Relaxed structures: P42/mnm MoO2(100) on P2/c ScTaO4(11-1)

7 cells of MoO2(100) on 2 of ScTaO4(11-1), with [012] along [1-10]; the film is strained by +3.5% and −3.8% in the plane and −0.6% along its normal. The learned potential PET-MAD placed the film on the substrate, for up to three pairs of terminations. DFT then relaxed up to 6 Å on each side of the interface, with the rest of the substrate held and the rest of the film rigid, and the same atoms of each slab alone.

The interface (35 Mo, 166 O, 24 Sc and 24 Ta atoms), relaxed in r2SCAN+rVV10:
249
Lattice="3.2428 6.6907 0 -10.6021 6.6907 0 0 0 44.8" pbc="T T F"
O -8.666 7.272 7.159
O -1.744 7.272 7.159
O -5.983 7.388 7.271
O 0.94 7.388 7.271
O 0.044 2.716 7.397
O -3.635 9.407 7.397
O -3.922 3.195 7.943
O -7.602 9.886 7.943
Sc -1.87 2.592 8.004
O -1.674 4.783 8.037
Sc -5.549 9.283 8.004
O -5.354 11.474 8.037
Ta -7.186 6.241 8.124
Ta -0.264 6.241 8.124
Ta -9.119 8.715 8.272
Ta -2.196 8.715 8.272
Sc -3.638 5.258 8.5
Sc -7.318 11.949 8.5
O -5.734 5.183 8.881
O 1.188 5.183 8.881
O 0.154 0.531 9.174
O -3.526 7.222 9.174
O -7.652 7.393 9.503
O -0.729 7.393 9.503
O -1.675 2.498 10.036
O -5.355 9.188 10.036
O 1.092 2.63 10.2
O -2.588 9.32 10.2
O -3.502 4.621 10.432
O -7.181 11.312 10.432
Sc -5.572 4.528 10.93
Sc 1.351 4.528 10.93
Ta -0.222 1.195 10.967
Ta -3.901 7.886 10.967
O -7.591 5.051 11.108
O -0.669 5.051 11.108
O -5.348 6.685 11.284
O 1.575 6.685 11.284
Ta -2.068 3.837 11.437
Ta -5.748 10.527 11.437
Sc -7.36 7.201 11.499
Sc -0.438 7.201 11.499
O -9.421 7.092 11.952
O -2.498 7.092 11.952
O -3.498 2.443 12.181
O -7.178 9.134 12.181
O -0.713 2.551 12.37
O -4.393 9.242 12.37
O -5.335 4.384 13.045
O 1.587 4.384 13.045
O -2.553 4.505 13.239
O -6.233 11.196 13.239
O -7.212 6.528 13.479
O -0.29 6.528 13.479
Ta -3.944 3.083 13.992
Sc -9.245 6.429 13.992
Sc -2.323 6.429 13.992
Ta -7.624 9.773 13.992
O -4.356 6.933 14.128
O 2.566 6.933 14.128
O -9.052 8.569 14.292
O -2.13 8.569 14.292
Sc -0.483 2.383 14.429
Ta -5.784 5.73 14.428
Ta 1.138 5.73 14.428
Sc -4.163 9.074 14.429
O -2.516 2.285 14.942
O -6.196 8.975 14.942
O -0.253 4.307 15.182
O -3.932 10.998 15.182
O -4.393 4.428 15.376
O -8.073 11.119 15.376
O -9.015 6.261 16.051
O -2.093 6.261 16.051
O -6.233 6.382 16.245
O 0.69 6.382 16.245
O -0.29 1.714 16.484
O -3.969 8.404 16.484
Sc -2.323 1.615 16.997
Ta -7.624 4.959 16.998
Ta -0.701 4.959 16.998
Sc -6.003 8.306 16.997
O -8.036 8.81 17.134
O -1.113 8.81 17.134
O -2.13 3.755 17.298
O -5.809 10.446 17.298
Sc -4.163 4.26 17.435
Ta -9.464 7.606 17.434
Ta -2.541 7.606 17.434
Sc -7.842 10.951 17.435
O -6.196 4.161 17.948
O 0.727 4.161 17.948
O -3.932 6.184 18.188
O 2.99 6.184 18.188
O -8.073 6.305 18.381
O -1.15 6.305 18.381
O -2.07 1.399 19.027
O -5.814 8.171 19.065
O -2.991 8.257 19.247
O 0.721 1.555 19.252
O -3.983 3.574 19.467
O -7.679 10.307 19.503
Sc 0.902 3.467 20.026
Ta 2.556 6.783 19.994
Ta -4.398 6.866 20.002
Sc -2.798 10.198 19.961
O -1.093 3.994 20.095
O -4.829 10.736 20.134
O -5.823 5.667 20.245
Ta -2.537 2.776 20.37
O 1.104 5.619 20.367
Sc -7.823 6.214 20.439
Sc -0.936 6.124 20.457
Ta -6.237 9.527 20.462
O -2.98 5.97 20.909
O -6.606 12.737 20.98
O -0.617 8.033 21.192
O -1.061 1.498 21.305
O -7.632 8.121 21.266
O -4.81 8.269 21.346
O -2.475 10.064 21.94
O 1.033 3.349 22.202
O -2.807 3.377 22.188
O -6.707 10.211 22.287
O -7.574 5.502 22.446
O -0.811 5.354 22.62
Sc -3.002 5.333 22.907
O -4.837 6.109 23.017
Ta -1.045 8.716 23.043
Sc -6.245 12.079 23.015
O 2.214 5.798 23.114
O -2.526 7.524 23.111
Ta -8.022 8.734 23.124
Sc -0.921 1.131 23.277
Ta -6.126 4.601 23.384
O -9.408 7.442 23.356
Sc -4.532 8.164 23.413
Ta 0.714 4.726 23.478
O 0.381 7.781 23.801
O -4.406 3.794 23.988
O -6.555 8.189 24.045
O -3.987 10.021 24.229
O -8.727 9.967 24.577
O -0.565 1.96 25.047
O -6.265 5.839 25.234
O -5.712 12.008 25.209
O -0.19 4.607 25.268
O -3.949 7.309 25.321
O -1.545 8.363 25.325
O 2.288 5.597 25.715
O -2.668 3.502 25.793
Mo -0.859 3.014 26.444
Mo 1.348 3.95 26.475
Mo -7.586 5.717 26.645
Mo -0.259 8.778 26.632
Mo -5.17 6.703 26.681
Mo -6.848 11.741 26.692
Mo -2.673 7.721 26.752
O -1.871 1.427 27.459
O 0.653 2.418 27.549
O -1.036 7.058 27.513
O -7.543 10.073 27.45
O -3.562 6.13 27.594
O -5.149 10.957 27.601
O -5.976 5.2 27.657
O -7.981 7.198 27.759
O -5.573 8.143 27.785
O 0.987 5.191 27.925
O -3.153 9.094 27.855
O -3.956 3.214 28.012
O -1.482 4.35 28.004
O -7.157 13.002 28.009
Mo -0.542 5.812 29.02
Mo 1.7 6.74 29.008
Mo -9.494 7.82 29.01
Mo -7.195 8.679 28.967
Mo -4.732 9.633 29.039
Mo -5.487 3.909 29.095
Mo -3.133 4.771 29.051
O -0.579 1.608 30.024
O -2.236 6.345 30.039
O -4.693 5.418 30.123
O 0.191 7.388 30.076
O -8.743 9.301 30.08
O -6.329 10.206 30.063
O -3.897 11.127 30.11
O -6.714 7.329 30.319
O -4.274 8.284 30.331
O -2.652 3.511 30.399
O -0.195 4.49 30.388
O 2.224 5.445 30.366
O -9.139 6.408 30.352
O -1.851 9.245 30.393
Mo -1.036 2.956 31.434
Mo 1.405 3.912 31.434
Mo -7.557 5.824 31.434
Mo -5.116 6.78 31.434
Mo -2.675 7.735 31.434
Mo -0.234 8.691 31.434
Mo -6.756 11.559 31.434
O -1.88 1.455 32.547
O 0.562 2.411 32.547
O -5.96 5.278 32.547
O -3.519 6.234 32.547
O -1.078 7.19 32.547
O -7.599 10.057 32.547
O -5.158 11.013 32.547
O -3.903 3.37 32.806
O -1.462 4.326 32.806
O 0.979 5.282 32.806
O -7.984 7.194 32.806
O -5.543 8.15 32.806
O -3.102 9.105 32.806
O -7.182 12.929 32.806
Mo -5.511 3.931 33.83
Mo -3.07 4.887 33.83
Mo -0.629 5.843 33.83
Mo 1.812 6.798 33.83
Mo -9.591 7.754 33.83
Mo -7.15 8.71 33.83
Mo -4.709 9.666 33.83
O -0.576 1.579 35.034
O -4.656 5.403 35.034
O -2.215 6.358 35.034
O 0.226 7.314 35.034
O -8.737 9.226 35.034
O -6.295 10.182 35.034
O -3.854 11.137 35.034
O -2.663 3.563 35.341
O -0.222 4.518 35.341
O 2.219 5.474 35.341
O -9.185 6.43 35.341
O -6.744 7.386 35.341
O -4.302 8.342 35.341
O -1.861 9.297 35.341
Mo -1.03 2.933 36.219
Mo 1.411 3.888 36.219
Mo -7.552 5.8 36.219
Mo -5.111 6.756 36.219
Mo -2.67 7.712 36.219
Mo -0.229 8.668 36.219
Mo -6.75 11.535 36.219
O -2.194 2.328 37.596
O 0.247 3.283 37.596
O -6.275 6.151 37.596
O -3.834 7.107 37.596
O -1.392 8.062 37.596
O -7.914 10.93 37.596
O -5.473 11.886 37.596

The strained slab of P42/mnm MoO2(100) alone (35 Mo and 70 O atoms), relaxed in r2SCAN+rVV10:
105
Lattice="3.2428 6.6907 0 -10.6021 6.6907 0 0 0 25.6" pbc="T T F"
O -2.396 2.716 6.7
O 0.075 3.649 6.667
O -6.442 6.566 6.7
O -4.032 7.477 6.693
O -1.563 8.469 6.686
O -8.1 11.344 6.702
O -5.656 12.234 6.675
Mo -1.048 2.949 8.047
Mo -7.579 5.814 8.034
Mo -2.69 7.729 8.035
Mo 1.374 3.922 8.054
Mo -5.144 6.807 8.097
Mo -0.268 8.723 8.087
Mo -6.774 11.566 8.076
O -1.844 1.305 8.826
O 0.617 2.253 8.811
O -5.92 5.128 8.827
O -3.468 6.079 8.812
O -1.029 7.044 8.819
O -7.568 9.904 8.828
O -5.101 10.848 8.809
O -1.475 4.271 9.243
O -8.011 7.12 9.248
O -3.945 3.372 9.294
O 0.942 5.244 9.258
O -5.591 8.154 9.295
O -3.117 9.03 9.252
O -7.218 12.909 9.261
Mo -5.623 3.858 10.426
Mo -3.028 4.883 10.421
Mo -0.689 5.795 10.42
Mo 1.762 6.752 10.424
Mo -9.579 7.737 10.419
Mo -7.271 8.63 10.424
Mo -4.657 9.666 10.422
O -0.632 1.616 11.416
O -4.704 5.426 11.396
O -2.277 6.424 11.444
O 0.161 7.366 11.424
O -8.81 9.293 11.447
O -6.344 10.196 11.394
O -3.924 11.208 11.454
O -2.655 3.546 11.734
O -0.226 4.489 11.744
O 2.219 5.453 11.737
O -9.186 6.405 11.743
O -6.754 7.355 11.746
O -4.3 8.324 11.742
O -1.871 9.266 11.748
Mo -1.059 2.961 12.818
Mo 1.382 3.917 12.818
Mo -7.581 5.829 12.818
Mo -5.14 6.784 12.818
Mo -2.699 7.74 12.818
Mo -0.258 8.696 12.818
Mo -6.779 11.563 12.818
O -1.903 1.46 13.932
O 0.538 2.416 13.932
O -5.984 5.283 13.932
O -3.543 6.239 13.932
O -1.102 7.195 13.932
O -7.623 10.062 13.932
O -5.182 11.018 13.932
O -3.927 3.375 14.19
O -1.486 4.331 14.19
O 0.955 5.287 14.19
O -8.008 7.199 14.19
O -5.566 8.154 14.19
O -3.125 9.11 14.19
O -7.206 12.933 14.19
Mo -5.535 3.936 15.215
Mo -3.094 4.891 15.215
Mo -0.652 5.847 15.215
Mo 1.789 6.803 15.215
Mo -9.615 7.759 15.215
Mo -7.174 8.715 15.215
Mo -4.733 9.67 15.215
O -0.599 1.584 16.418
O -4.68 5.407 16.418
O -2.239 6.363 16.418
O 0.202 7.319 16.418
O -8.76 9.231 16.418
O -6.319 10.186 16.418
O -3.878 11.142 16.418
O -2.687 3.567 16.726
O -0.246 4.523 16.726
O 2.195 5.479 16.726
O -9.208 6.435 16.726
O -6.767 7.39 16.726
O -4.326 8.346 16.726
O -1.885 9.302 16.726
Mo -1.054 2.937 17.604
Mo 1.387 3.893 17.604
Mo -7.576 5.805 17.604
Mo -5.135 6.761 17.604
Mo -2.693 7.716 17.604
Mo -0.252 8.672 17.604
Mo -6.774 11.54 17.604
O -2.218 2.332 18.981
O 0.223 3.288 18.981
O -6.298 6.156 18.981
O -3.857 7.111 18.981
O -1.416 8.067 18.981
O -7.938 10.935 18.981
O -5.497 11.89 18.981
